Relaxed structures from a DFT study of the C11b MoSi2(110) / CsCl-type IrAl(110) junction

They can include metastable forms and reference structures, such as a clean host or a free molecule. Learned potentials proposed many of the starting structures, and made any amorphous part.

The stack (Al54Ir54Mo40Si80), relaxed in r2SCAN under constraints:
228
Lattice="9.0078 0 0 -0.5202 15.5982 0 0 0 33" pbc="T T F"
Si 1.091 0.645 6.5
Si 5.595 0.645 6.5
Mo 3.313 1.95 6.5
Mo 7.817 1.95 6.5
Si 1.031 3.254 6.5
Si 5.534 3.254 6.5
Si 3.213 4.545 6.5
Si 7.717 4.545 6.5
Mo 0.931 5.849 6.5
Mo 5.435 5.849 6.5
Si 3.152 7.154 6.5
Si 7.656 7.154 6.5
Si 0.831 8.444 6.5
Si 5.335 8.444 6.5
Mo 3.053 9.749 6.5
Mo 7.557 9.749 6.5
Si 0.77 11.053 6.5
Si 5.274 11.053 6.5
Si 2.953 12.344 6.5
Si 7.457 12.344 6.5
Mo 0.671 13.648 6.5
Mo 5.175 13.648 6.5
Si 2.892 14.953 6.5
Si 7.396 14.953 6.5
Mo 0 0 8.769
Mo 4.504 0 8.769
Si 2.221 1.305 8.769
Si 6.725 1.305 8.769
Si 4.404 2.595 8.769
Si 8.908 2.595 8.769
Mo 2.122 3.9 8.769
Mo 6.626 3.9 8.769
Si -0.16 5.204 8.769
Si 4.343 5.204 8.769
Si 2.022 6.494 8.769
Si 6.526 6.494 8.769
Mo -0.26 7.799 8.769
Mo 4.244 7.799 8.769
Si 1.961 9.104 8.769
Si 6.465 9.104 8.769
Si 4.144 10.394 8.769
Si 8.648 10.394 8.769
Mo 1.862 11.699 8.769
Mo 6.366 11.699 8.769
Si -0.421 13.003 8.769
Si 4.083 13.003 8.769
Si 1.762 14.294 8.769
Si 6.266 14.294 8.769
Si 1.093 0.641 11.033
Si 5.599 0.644 11.043
Mo 7.815 1.948 11.021
Mo 3.313 1.953 11.013
Si 1.026 3.258 11.034
Si 5.536 3.256 11.039
Si 3.216 4.55 11.044
Mo 5.435 5.85 11.026
Mo 0.929 5.851 11.024
Si 7.654 7.153 11.046
Si 0.834 8.447 11.042
Si 5.333 8.447 11.042
Mo 7.561 9.749 11.017
Mo 3.054 9.752 11.021
Si 0.77 11.058 11.045
Si 5.27 11.057 11.04
Mo 0.672 13.65 11.024
Mo 5.174 13.65 11.02
Si 7.395 14.948 11.045
Si 7.725 4.55 11.053
Si 3.142 7.153 11.052
Si 2.953 12.348 11.059
Si 7.461 12.348 11.056
Si 2.892 14.948 11.055
Si 2.224 1.295 13.264
Si 6.714 1.312 13.324
Si 4.422 2.587 13.28
Si 8.914 2.601 13.28
Mo 2.113 3.903 13.278
Mo 6.639 3.905 13.298
Si 4.339 5.211 13.306
Si 6.522 6.504 13.31
Mo -0.255 7.801 13.288
Mo 4.228 7.799 13.293
Si 1.954 9.105 13.296
Si 6.454 9.128 13.273
Si -0.343 10.418 13.304
Si 4.155 10.394 13.318
Mo 1.859 11.71 13.306
Mo 6.358 11.729 13.273
Si -0.418 12.999 13.347
Si 4.085 12.994 13.329
Si 1.771 14.288 13.348
Si 6.257 14.304 13.31
Mo -0.511 15.589 13.294
Mo 3.99 15.578 13.281
Si -0.15 5.217 13.364
Si 2.007 6.487 13.359
Mo 3.29 1.944 15.403
Mo 7.57 9.785 15.407
Si 1.116 0.717 15.512
Mo 7.808 1.967 15.488
Si 3.199 4.468 15.533
Mo 5.423 5.863 15.508
Si 5.435 8.422 15.542
Mo 3.084 9.705 15.478
Si 7.351 15.028 15.532
Si 0.97 3.213 15.551
Si 5.453 3.281 15.572
Si 7.644 4.643 15.609
Mo 0.918 5.833 15.628
Si 3.171 7.088 15.627
Si 7.673 7.253 15.552
Si 0.887 8.491 15.567
Si 2.996 12.218 15.595
Si 7.388 12.374 15.57
Mo 0.669 13.652 15.605
Mo 5.182 13.666 15.575
Si 2.958 14.927 15.591
Si 5.604 0.773 15.707
Si 0.806 10.952 15.72
Si 5.263 10.961 15.69
Ir 2.476 0.266 17.624
Ir 8.343 11.531 17.611
Ir 2.046 3.336 17.685
Ir 6.187 4.154 17.707
Ir 4.566 7.656 17.654
Ir -0.276 8.399 17.664
Al 0.124 1.006 17.827
Al 4.352 2.268 17.828
Al 2.233 8.38 17.84
Al 6.42 9.543 17.821
Ir 3.126 13.146 17.802
Ir 7.212 14.296 17.839
Al 8.612 3.824 17.854
Al 3.666 5.323 17.874
Al 7.069 6.503 17.872
Ir 4.037 10.415 17.932
Al 5.663 12.303 17.885
Al 4.685 15.064 17.899
Ir 6.726 1.414 17.991
Al 0.667 13.648 18.112
Al 2.303 1.705 19.846
Al 1.41 4.603 19.821
Al 0.426 7.249 19.795
Al 8.54 10.114 19.799
Al 6.357 3.033 19.949
Ir 3.908 3.791 19.933
Al 5.395 5.916 19.896
Ir 6.895 8.031 19.927
Al 4.44 8.811 19.912
Al 3.526 11.631 19.947
Al 7.66 12.92 19.933
Al 2.645 14.463 19.937
Al 7.249 0.175 19.991
Ir 4.731 0.918 20.007
Ir 8.863 2.386 19.965
Ir 7.895 5.17 19.966
Ir 2.917 6.668 19.961
Ir 1.959 9.479 20.019
Ir 6.077 10.895 19.998
Ir 1.105 12.265 20.017
Ir 5.152 13.699 20.002
Ir 0.181 15.167 19.972
Ir 2.719 0.253 22.05
Ir 1.841 3.103 22.028
Al 3.387 5.227 22.039
Ir 0.901 5.921 22.03
Al 7.421 6.621 22.044
Al 2.452 8.047 22.05
Ir -0.049 8.731 22.03
Al 0.27 0.974 22.08
Ir 6.799 1.658 22.06
Al 4.299 2.382 22.068
Al 8.356 3.803 22.066
Ir 5.851 4.49 22.06
Ir 4.956 7.347 22.059
Al 6.512 9.446 22.063
Ir 4.027 10.179 22.063
Al 1.538 10.863 22.098
Ir 8.085 11.568 22.057
Al 5.609 12.286 22.09
Ir 3.131 13.012 22.067
Al 0.647 13.704 22.06
Ir 7.18 14.415 22.063
Al 4.687 15.13 22.091
Al 7.234 0.244 24.159
Ir 4.754 0.953 24.159
Al 2.273 1.662 24.159
Ir 8.801 2.371 24.159
Al 6.32 3.08 24.159
Ir 3.84 3.789 24.159
Al 1.36 4.498 24.159
Ir 7.887 5.207 24.159
Al 5.407 5.916 24.159
Ir 2.927 6.625 24.159
Al 0.446 7.334 24.159
Ir 6.974 8.043 24.159
Al 4.493 8.752 24.159
Ir 2.013 9.461 24.159
Al 8.541 10.17 24.159
Ir 6.06 10.879 24.159
Al 3.58 11.588 24.159
Ir 1.1 12.297 24.159
Al 7.627 13.006 24.159
Ir 5.147 13.715 24.159
Al 2.667 14.424 24.159
Ir 0.186 15.133 24.159
Ir 2.73 0.244 26.271
Al 0.25 0.953 26.271
Ir 6.777 1.662 26.271
Al 4.297 2.371 26.271
Ir 1.816 3.08 26.271
Al 8.344 3.789 26.271
Ir 5.864 4.498 26.271
Al 3.383 5.207 26.271
Ir 0.903 5.916 26.271
Al 7.43 6.625 26.271
Ir 4.95 7.334 26.271
Al 2.47 8.043 26.271
Ir -0.01 8.752 26.271
Al 6.517 9.461 26.271
Ir 4.037 10.17 26.271
Al 1.556 10.879 26.271
Ir 8.084 11.588 26.271
Al 5.604 12.297 26.271
Ir 3.123 13.006 26.271
Al 0.643 13.715 26.271
Ir 7.17 14.424 26.271
Al 4.69 15.133 26.271

The stack (Al54Ir54Mo40Si80), relaxed in r2SCAN under constraints:
228
Lattice="9.0078 0 0 -0.5202 15.5982 0 0 0 33" pbc="T T F"
Si 1.091 0.645 6.5
Si 5.595 0.645 6.5
Mo 3.313 1.95 6.5
Mo 7.817 1.95 6.5
Si 1.031 3.254 6.5
Si 5.534 3.254 6.5
Si 3.213 4.545 6.5
Si 7.717 4.545 6.5
Mo 0.931 5.849 6.5
Mo 5.435 5.849 6.5
Si 3.152 7.154 6.5
Si 7.656 7.154 6.5
Si 0.831 8.444 6.5
Si 5.335 8.444 6.5
Mo 3.053 9.749 6.5
Mo 7.557 9.749 6.5
Si 0.77 11.053 6.5
Si 5.274 11.053 6.5
Si 2.953 12.344 6.5
Si 7.457 12.344 6.5
Mo 0.671 13.648 6.5
Mo 5.175 13.648 6.5
Si 2.892 14.953 6.5
Si 7.396 14.953 6.5
Mo 0 0 8.769
Mo 4.504 0 8.769
Si 2.221 1.305 8.769
Si 6.725 1.305 8.769
Si 4.404 2.595 8.769
Si 8.908 2.595 8.769
Mo 2.122 3.9 8.769
Mo 6.626 3.9 8.769
Si -0.16 5.204 8.769
Si 4.343 5.204 8.769
Si 2.022 6.494 8.769
Si 6.526 6.494 8.769
Mo -0.26 7.799 8.769
Mo 4.244 7.799 8.769
Si 1.961 9.104 8.769
Si 6.465 9.104 8.769
Si 4.144 10.394 8.769
Si 8.648 10.394 8.769
Mo 1.862 11.699 8.769
Mo 6.366 11.699 8.769
Si -0.421 13.003 8.769
Si 4.083 13.003 8.769
Si 1.762 14.294 8.769
Si 6.266 14.294 8.769
Si 1.096 0.643 11.033
Si 5.603 0.646 11.039
Mo 7.817 1.949 11.02
Mo 3.315 1.955 11.016
Si 1.026 3.259 11.033
Si 5.54 3.258 11.043
Si 3.216 4.551 11.044
Mo 0.931 5.851 11.028
Mo 5.437 5.852 11.031
Si 0.831 8.44 11.05
Si 5.334 8.444 11.048
Mo 7.557 9.746 11.021
Mo 3.054 9.752 11.024
Si 0.769 11.056 11.036
Si 5.27 11.052 11.042
Si 2.956 12.348 11.045
Mo 0.673 13.649 11.021
Mo 5.177 13.648 11.023
Si 7.397 14.949 11.044
Si 7.727 4.552 11.062
Si 3.142 7.153 11.057
Si 7.654 7.15 11.059
Si 7.459 12.346 11.056
Si 2.895 14.951 11.054
Si 2.23 1.303 13.27
Si 6.72 1.311 13.315
Si 4.43 2.588 13.289
Si 8.919 2.608 13.279
Mo 2.113 3.904 13.28
Mo 6.645 3.906 13.305
Si 4.343 5.207 13.292
Si 6.534 6.503 13.337
Mo -0.256 7.796 13.306
Mo 4.225 7.799 13.305
Si 1.948 9.099 13.289
Si 6.451 9.106 13.306
Si 4.16 10.391 13.32
Si 8.645 10.396 13.278
Mo 1.855 11.718 13.293
Mo 6.363 11.718 13.283
Si -0.425 13.003 13.335
Si 4.098 12.999 13.319
Si 1.776 14.298 13.333
Si 6.261 14.301 13.316
Mo -0.506 15.585 13.29
Mo 3.996 15.581 13.279
Si -0.153 5.22 13.393
Si 2.004 6.487 13.372
Mo 3.303 1.958 15.422
Mo 7.581 9.745 15.44
Si 1.128 0.715 15.504
Mo 7.834 1.945 15.451
Si 3.213 4.475 15.493
Mo 5.399 5.834 15.485
Mo 3.051 9.764 15.454
Si 0.747 10.996 15.506
Si 3.01 12.277 15.542
Si 7.358 15.03 15.539
Si 0.97 3.214 15.569
Si 5.5 3.273 15.602
Si 3.2 7.097 15.621
Si 5.412 8.395 15.612
Si 0.896 8.481 15.585
Si 7.388 12.355 15.568
Mo 0.677 13.656 15.593
Mo 5.182 13.661 15.599
Si 2.968 14.949 15.572
Si 5.631 0.784 15.721
Si 7.629 4.671 15.677
Mo 0.941 5.846 15.668
Si 7.689 7.207 15.721
Si 5.26 10.909 15.744
Ir 2.502 0.229 17.626
Ir 8.373 11.544 17.631
Ir 1.984 3.254 17.735
Al 0.139 1.012 17.818
Ir 6.067 4.357 17.776
Ir 4.775 7.432 17.779
Ir -0.037 8.603 17.772
Al 1.722 10.735 17.829
Ir 3.144 13.056 17.843
Al 4.367 2.343 17.852
Al 8.512 3.824 17.892
Al 3.521 5.263 17.91
Al 2.393 8.034 17.882
Al 6.55 9.387 17.868
Al 5.665 12.271 17.903
Ir 7.215 14.3 17.855
Al 4.702 15.082 17.904
Ir 6.743 1.491 17.993
Ir 4.145 10.267 17.997
Al 0.677 13.68 18.105
Al 5.502 5.92 19.823
Al 0.427 7.172 19.779
Al 2.326 1.68 19.87
Al 1.411 4.559 19.856
Al 8.565 10.089 19.887
Al 7.684 12.909 19.944
Al 2.686 14.457 19.94
Al 7.271 0.182 19.983
Ir 4.758 0.913 20.006
Ir 8.884 2.357 19.976
Al 6.371 3.053 19.959
Ir 3.91 3.774 19.976
Ir 7.93 5.135 20.012
Ir 2.964 6.608 20.009
Ir 6.99 8.01 19.975
Al 4.533 8.718 19.97
Ir 2.015 9.4 20.001
Ir 6.13 10.87 20.002
Al 3.617 11.582 19.984
Ir 1.156 12.228 19.991
Ir 5.18 13.687 20.006
Ir 0.208 15.136 19.989
Ir 2.754 0.222 22.062
Al 0.298 0.949 22.099
Ir 6.83 1.635 22.07
Al 4.331 2.355 22.088
Ir 1.864 3.066 22.055
Al 8.384 3.783 22.075
Ir 5.878 4.465 22.081
Al 3.427 5.185 22.079
Ir 0.944 5.892 22.063
Al 7.464 6.588 22.066
Ir 4.996 7.301 22.088
Al 2.501 7.999 22.094
Ir 0.024 8.701 22.059
Al 6.565 9.399 22.067
Ir 4.067 10.138 22.074
Al 1.586 10.823 22.102
Ir 8.136 11.549 22.064
Al 5.65 12.259 22.102
Ir 3.158 12.978 22.07
Al 0.681 13.684 22.086
Ir 7.212 14.391 22.07
Al 4.721 15.11 22.102
Al 7.273 0.214 24.179
Ir 4.793 0.923 24.179
Al 2.312 1.632 24.179
Ir 8.84 2.341 24.179
Al 6.36 3.05 24.179
Ir 3.879 3.759 24.179
Al 1.399 4.468 24.179
Ir 7.926 5.177 24.179
Al 5.446 5.886 24.179
Ir 2.966 6.595 24.179
Al 0.485 7.304 24.179
Ir 7.013 8.013 24.179
Al 4.533 8.722 24.179
Ir 2.052 9.431 24.179
Al 8.58 10.14 24.179
Ir 6.099 10.849 24.179
Al 3.619 11.558 24.179
Ir 1.139 12.267 24.179
Al 7.666 12.976 24.179
Ir 5.186 13.685 24.179
Al 2.706 14.394 24.179
Ir 0.225 15.103 24.179
Ir 2.769 0.214 26.291
Al 0.289 0.923 26.291
Ir 6.816 1.632 26.291
Al 4.336 2.341 26.291
Ir 1.856 3.05 26.291
Al 8.383 3.759 26.291
Ir 5.903 4.468 26.291
Al 3.422 5.177 26.291
Ir 0.942 5.886 26.291
Al 7.47 6.595 26.291
Ir 4.989 7.304 26.291
Al 2.509 8.013 26.291
Ir 0.029 8.722 26.291
Al 6.556 9.431 26.291
Ir 4.076 10.14 26.291
Al 1.596 10.849 26.291
Ir 8.123 11.558 26.291
Al 5.643 12.267 26.291
Ir 3.162 12.976 26.291
Al 0.682 13.685 26.291
Ir 7.21 14.394 26.291
Al 4.729 15.103 26.291

The stack (Al55Ir55Mo39Si78), relaxed in r2SCAN under constraints:
227
Lattice="9.0078 0 0 -0.5202 15.5982 0 0 0 33" pbc="T T F"
Si 1.091 0.645 6.5
Si 5.595 0.645 6.5
Mo 3.313 1.95 6.5
Mo 7.817 1.95 6.5
Si 1.031 3.254 6.5
Si 5.534 3.254 6.5
Si 3.213 4.545 6.5
Si 7.717 4.545 6.5
Mo 0.931 5.849 6.5
Mo 5.435 5.849 6.5
Si 3.152 7.154 6.5
Si 7.656 7.154 6.5
Si 0.831 8.444 6.5
Si 5.335 8.444 6.5
Mo 3.053 9.749 6.5
Mo 7.557 9.749 6.5
Si 0.77 11.053 6.5
Si 5.274 11.053 6.5
Si 2.953 12.344 6.5
Si 7.457 12.344 6.5
Mo 0.671 13.648 6.5
Mo 5.175 13.648 6.5
Si 2.892 14.953 6.5
Si 7.396 14.953 6.5
Mo 0 0 8.769
Mo 4.504 0 8.769
Si 2.221 1.305 8.769
Si 6.725 1.305 8.769
Si 4.404 2.595 8.769
Si 8.908 2.595 8.769
Mo 2.122 3.9 8.769
Mo 6.626 3.9 8.769
Si -0.16 5.204 8.769
Si 4.343 5.204 8.769
Si 2.022 6.494 8.769
Si 6.526 6.494 8.769
Mo -0.26 7.799 8.769
Mo 4.244 7.799 8.769
Si 1.961 9.104 8.769
Si 6.465 9.104 8.769
Si 4.144 10.394 8.769
Si 8.648 10.394 8.769
Mo 1.862 11.699 8.769
Mo 6.366 11.699 8.769
Si -0.421 13.003 8.769
Si 4.083 13.003 8.769
Si 1.762 14.294 8.769
Si 6.266 14.294 8.769
Si 1.102 0.649 11.042
Si 5.6 0.654 11.035
Mo 7.824 1.949 11.014
Mo 3.31 1.961 11.031
Si 1.022 3.256 11.047
Si 3.216 4.556 11.042
Mo 0.927 5.839 11.022
Mo 5.431 5.852 11.025
Si 5.332 8.438 11.048
Mo 3.051 9.749 11.017
Mo 7.552 9.746 11.018
Si 0.772 11.043 11.042
Si 5.269 11.047 11.043
Si 2.96 12.34 11.04
Si 7.456 12.34 11.046
Mo 0.677 13.643 11.017
Mo 5.176 13.648 11.015
Si 7.405 14.95 11.044
Si 2.888 14.955 11.028
Si 5.542 3.266 11.072
Si 7.717 4.553 11.063
Si 7.634 7.139 11.058
Si 3.133 7.154 11.055
Si 0.831 8.436 11.065
Si 2.226 1.304 13.327
Si 6.77 1.311 13.264
Si 4.447 2.609 13.328
Si 8.904 2.617 13.337
Mo 2.115 3.901 13.314
Mo 6.63 3.89 13.286
Si 4.355 5.214 13.303
Si 8.825 5.216 13.319
Mo 4.205 7.822 13.276
Mo 8.741 7.802 13.252
Si 1.919 9.085 13.349
Si 6.466 9.081 13.294
Si 4.141 10.401 13.328
Si 8.635 10.378 13.292
Mo 1.87 11.691 13.285
Mo 6.353 11.718 13.279
Si -0.414 12.981 13.293
Si 4.086 13.009 13.306
Si 1.785 14.284 13.308
Si 6.275 14.309 13.291
Mo -0.485 15.567 13.272
Mo 3.989 15.592 13.254
Si 1.961 6.465 13.367
Si 6.557 6.483 13.456
Si 5.603 0.769 15.363
Si 5.358 8.512 15.443
Mo 7.884 1.835 15.512
Mo 3.357 1.963 15.497
Si 0.978 3.206 15.524
Si 3.261 4.464 15.527
Si 3.083 7.183 15.458
Mo 3.046 9.719 15.542
Mo 7.521 9.811 15.498
Si 0.723 11.025 15.473
Si 7.395 12.363 15.538
Mo 0.713 13.56 15.519
Mo 5.185 13.756 15.53
Si 7.509 14.898 15.51
Mo 5.277 5.915 15.57
Si 0.686 7.742 15.647
Si 3.031 12.281 15.576
Si 2.895 15.012 15.604
Si 1.206 0.619 15.736
Si 5.235 11.048 15.75
Si 5.721 3.353 15.754
Ir 0.351 9.445 17.353
Ir 1.922 3.777 17.634
Al 8.361 4.451 17.698
Ir 3.028 13.653 17.712
Ir 0.867 6.574 17.817
Al 7.463 7.262 17.803
Ir 4.985 7.964 17.771
Ir 8.117 12.219 17.841
Al 5.06 0.202 17.854
Al 0.119 1.633 17.888
Ir 6.676 2.396 17.943
Al 4.254 2.962 17.913
Ir 5.919 5.143 17.95
Al 3.415 5.837 17.873
Al 2.562 8.612 17.94
Al 6.581 10.045 17.949
Al 1.628 11.546 17.869
Al 5.594 12.843 17.915
Al 0.501 14.425 17.929
Ir 6.96 15.059 17.855
Ir 2.551 0.877 17.952
Ir 4.102 10.782 17.969
Al 0.376 7.997 19.844
Al 1.325 5.11 19.906
Al 8.519 10.719 19.885
Al 7.567 13.627 19.932
Ir 0.61 0.174 20.009
Al 7.158 0.895 19.964
Ir 4.701 1.577 20.033
Al 2.227 2.334 19.952
Ir 8.791 3.025 19.984
Al 6.297 3.72 20.023
Ir 3.802 4.418 20.017
Ir 7.871 5.834 20.013
Al 5.382 6.545 19.974
Ir 2.89 7.228 20.002
Ir 6.906 8.636 20.031
Al 4.458 9.347 19.99
Ir 1.958 10.075 19.983
Ir 6.053 11.492 20.02
Al 3.54 12.22 19.965
Ir 1.064 12.927 19.976
Ir 5.058 14.326 19.983
Al 2.595 15.051 19.966
Al 5.148 0.153 22.113
Ir 2.661 0.864 22.083
Al 0.195 1.591 22.109
Ir 6.736 2.288 22.1
Al 4.243 2.994 22.117
Ir 1.766 3.709 22.091
Al 8.307 4.428 22.107
Ir 5.815 5.119 22.104
Al 3.327 5.824 22.119
Ir 0.861 6.547 22.071
Al 7.38 7.234 22.111
Ir 4.87 7.941 22.115
Al 2.403 8.662 22.103
Ir -0.078 9.363 22.069
Al 6.462 10.07 22.119
Ir 3.984 10.793 22.082
Al 1.496 11.491 22.1
Ir 8.043 12.209 22.067
Al 5.554 12.919 22.107
Ir 3.061 13.625 22.081
Al 0.578 14.334 22.105
Ir 7.102 15.045 22.073
Ir 0.648 0.155 24.199
Al 7.175 0.864 24.199
Ir 4.695 1.573 24.199
Al 2.214 2.282 24.199
Ir 8.742 2.991 24.199
Al 6.262 3.7 24.199
Ir 3.781 4.409 24.199
Al 1.301 5.118 24.199
Ir 7.828 5.827 24.199
Al 5.348 6.536 24.199
Ir 2.868 7.245 24.199
Al 0.387 7.954 24.199
Ir 6.915 8.663 24.199
Al 4.435 9.372 24.199
Ir 1.954 10.081 24.199
Al 8.482 10.79 24.199
Ir 6.001 11.499 24.199
Al 3.521 12.208 24.199
Ir 1.041 12.917 24.199
Al 7.568 13.626 24.199
Ir 5.088 14.335 24.199
Al 2.608 15.044 24.199
Al 5.151 0.155 26.311
Ir 2.671 0.864 26.311
Al 0.191 1.573 26.311
Ir 6.718 2.282 26.311
Al 4.238 2.991 26.311
Ir 1.758 3.7 26.311
Al 8.285 4.409 26.311
Ir 5.805 5.118 26.311
Al 3.324 5.827 26.311
Ir 0.844 6.536 26.311
Al 7.372 7.245 26.311
Ir 4.891 7.954 26.311
Al 2.411 8.663 26.311
Ir -0.069 9.372 26.311
Al 6.458 10.081 26.311
Ir 3.978 10.79 26.311
Al 1.498 11.499 26.311
Ir 8.025 12.208 26.311
Al 5.545 12.917 26.311
Ir 3.064 13.626 26.311
Al 0.584 14.335 26.311
Ir 7.112 15.044 26.311

The stack (Al53Ir53Mo40Si80), relaxed in r2SCAN under constraints:
226
Lattice="9.0078 0 0 -0.5202 15.5982 0 0 0 33" pbc="T T F"
Si 1.091 0.645 6.5
Si 5.595 0.645 6.5
Mo 3.313 1.95 6.5
Mo 7.817 1.95 6.5
Si 1.031 3.254 6.5
Si 5.534 3.254 6.5
Si 3.213 4.545 6.5
Si 7.717 4.545 6.5
Mo 0.931 5.849 6.5
Mo 5.435 5.849 6.5
Si 3.152 7.154 6.5
Si 7.656 7.154 6.5
Si 0.831 8.444 6.5
Si 5.335 8.444 6.5
Mo 3.053 9.749 6.5
Mo 7.557 9.749 6.5
Si 0.77 11.053 6.5
Si 5.274 11.053 6.5
Si 2.953 12.344 6.5
Si 7.457 12.344 6.5
Mo 0.671 13.648 6.5
Mo 5.175 13.648 6.5
Si 2.892 14.953 6.5
Si 7.396 14.953 6.5
Mo 0 0 8.769
Mo 4.504 0 8.769
Si 2.221 1.305 8.769
Si 6.725 1.305 8.769
Si 4.404 2.595 8.769
Si 8.908 2.595 8.769
Mo 2.122 3.9 8.769
Mo 6.626 3.9 8.769
Si -0.16 5.204 8.769
Si 4.343 5.204 8.769
Si 2.022 6.494 8.769
Si 6.526 6.494 8.769
Mo -0.26 7.799 8.769
Mo 4.244 7.799 8.769
Si 1.961 9.104 8.769
Si 6.465 9.104 8.769
Si 4.144 10.394 8.769
Si 8.648 10.394 8.769
Mo 1.862 11.699 8.769
Mo 6.366 11.699 8.769
Si -0.421 13.003 8.769
Si 4.083 13.003 8.769
Si 1.762 14.294 8.769
Si 6.266 14.294 8.769
Si 1.094 0.648 11.047
Si 5.604 0.646 11.049
Mo 3.316 1.949 11.025
Mo 7.817 1.951 11.025
Si 3.213 4.545 11.04
Mo 0.927 5.849 11.019
Mo 5.434 5.849 11.02
Si 3.149 7.152 11.04
Si 7.642 7.153 11.038
Si 0.823 8.446 11.045
Si 5.342 8.447 11.035
Mo 3.054 9.751 11.017
Mo 7.55 9.755 11.021
Si 0.768 11.053 11.049
Si 2.96 12.345 11.047
Si 7.455 12.344 11.042
Mo 0.669 13.649 11.02
Mo 5.175 13.646 11.034
Si 2.894 14.951 11.047
Si 7.392 14.953 11.046
Si 1.023 3.254 11.053
Si 5.534 3.255 11.051
Si 7.719 4.55 11.05
Si 5.272 11.053 11.051
Mo 0.006 0.001 13.287
Si 2.233 1.309 13.299
Si 6.738 1.314 13.326
Si 4.406 2.593 13.318
Si 8.902 2.602 13.345
Mo 2.109 3.91 13.289
Mo 6.63 3.916 13.296
Si -0.168 5.226 13.337
Si 4.328 5.201 13.293
Si 1.995 6.485 13.29
Si 6.531 6.509 13.346
Mo 4.236 7.811 13.268
Mo 8.726 7.816 13.265
Si 1.961 9.092 13.273
Si 6.454 9.098 13.343
Si 4.141 10.39 13.313
Si 8.642 10.402 13.318
Mo 1.866 11.684 13.285
Mo 6.363 11.698 13.314
Si -0.425 12.996 13.293
Si 1.764 14.278 13.3
Si 6.28 14.298 13.333
Mo 4.007 15.581 13.302
Si 4.078 13.01 13.356
Si 3.152 7.061 15.406
Si 0.808 8.403 15.427
Si 1.115 0.694 15.524
Mo 3.354 1.934 15.491
Mo 7.821 1.978 15.545
Mo 5.394 5.827 15.471
Mo 0.936 5.904 15.529
Mo 3.037 9.668 15.539
Mo 7.58 9.755 15.546
Si 0.849 10.998 15.535
Si 5.185 11.117 15.545
Mo 0.62 13.646 15.471
Si 2.787 14.961 15.529
Si 5.607 0.684 15.601
Si 1.09 3.22 15.591
Si 5.547 3.297 15.556
Si 3.22 4.524 15.635
Si 7.779 4.608 15.612
Si 7.482 12.417 15.575
Mo 5.19 13.655 15.58
Si 5.349 8.391 15.661
Si 7.425 14.975 15.658
Si 2.931 12.42 15.751
Si 7.614 7.106 15.879
Ir 0.164 0.117 17.628
Ir -0.163 11.475 17.644
Ir 3.769 15.533 17.571
Ir 2.361 3.459 17.707
Ir 6.645 4.202 17.666
Ir 5.089 9.976 17.694
Al 4.974 2.293 17.815
Al 8.874 3.01 17.793
Ir 6.013 7.155 17.826
Al 3.464 7.958 17.831
Ir 0.985 8.714 17.76
Al 1.586 13.738 17.847
Al 4.252 5.178 17.879
Al 2.455 10.788 17.858
Al 6.434 12.222 17.86
Al 6.154 15.076 17.884
Al 7.508 9.206 18.023
Ir 4.002 12.749 17.96
Al 3.13 1.502 19.616
Al 1.336 7.058 19.653
Al 6.362 5.715 19.848
Al 8.513 12.972 19.75
Ir 0.723 2.157 19.906
Al 7.165 2.871 19.853
Ir 4.682 3.649 19.914
Al 2.245 4.413 19.95
Ir 8.796 4.957 19.875
Ir 3.83 6.527 19.938
Al 5.452 8.572 19.911
Ir 2.94 9.316 19.922
Al 0.435 10.049 19.875
Ir 6.969 10.748 19.922
Al 4.48 11.393 19.937
Ir 1.945 12.156 19.925
Al 3.571 14.313 19.882
Ir 1.114 15.025 19.921
Al 8.14 0.138 19.957
Ir 5.66 0.804 19.96
Ir 7.938 7.832 19.954
Ir 6.061 13.564 19.969
Ir 3.609 0.091 22.017
Al 1.152 0.808 22.034
Ir 7.666 1.519 22.027
Al 5.165 2.208 22.013
Ir 2.713 2.923 22.006
Al 0.229 3.625 21.968
Ir 6.732 4.326 22.005
Al 4.275 5.058 22.024
Ir 1.793 5.779 22.008
Al 8.339 6.417 21.998
Ir 5.87 7.167 22.024
Al 3.369 7.892 22.035
Ir 0.908 8.59 21.989
Al 7.442 9.286 22.007
Ir 4.942 10.007 22.013
Al 2.434 10.726 22.025
Ir -0.044 11.446 21.993
Al 6.501 12.15 22.038
Ir 3.999 12.842 22.019
Al 1.528 13.581 22.014
Ir 8.068 14.274 22.02
Al 5.569 14.988 22.034
Al 8.122 0.087 24.116
Ir 5.642 0.796 24.116
Al 3.161 1.505 24.116
Ir 0.681 2.214 24.116
Al 7.209 2.923 24.116
Ir 4.728 3.632 24.116
Al 2.248 4.341 24.116
Ir 8.775 5.05 24.116
Al 6.295 5.759 24.116
Ir 3.815 6.468 24.116
Al 1.334 7.177 24.116
Ir 7.862 7.886 24.116
Al 5.382 8.595 24.116
Ir 2.901 9.304 24.116
Al 0.421 10.013 24.116
Ir 6.948 10.722 24.116
Al 4.468 11.431 24.116
Ir 1.988 12.14 24.116
Al 8.515 12.849 24.116
Ir 6.035 13.558 24.116
Al 3.555 14.267 24.116
Ir 1.074 14.976 24.116
Ir 3.618 0.087 26.228
Al 1.138 0.796 26.228
Ir 7.665 1.505 26.228
Al 5.185 2.214 26.228
Ir 2.705 2.923 26.228
Al 0.224 3.632 26.228
Ir 6.752 4.341 26.228
Al 4.271 5.05 26.228
Ir 1.791 5.759 26.228
Al 8.319 6.468 26.228
Ir 5.838 7.177 26.228
Al 3.358 7.886 26.228
Ir 0.878 8.595 26.228
Al 7.405 9.304 26.228
Ir 4.925 10.013 26.228
Al 2.445 10.722 26.228
Ir -0.036 11.431 26.228
Al 6.492 12.14 26.228
Ir 4.011 12.849 26.228
Al 1.531 13.558 26.228
Ir 8.059 14.267 26.228
Al 5.578 14.976 26.228
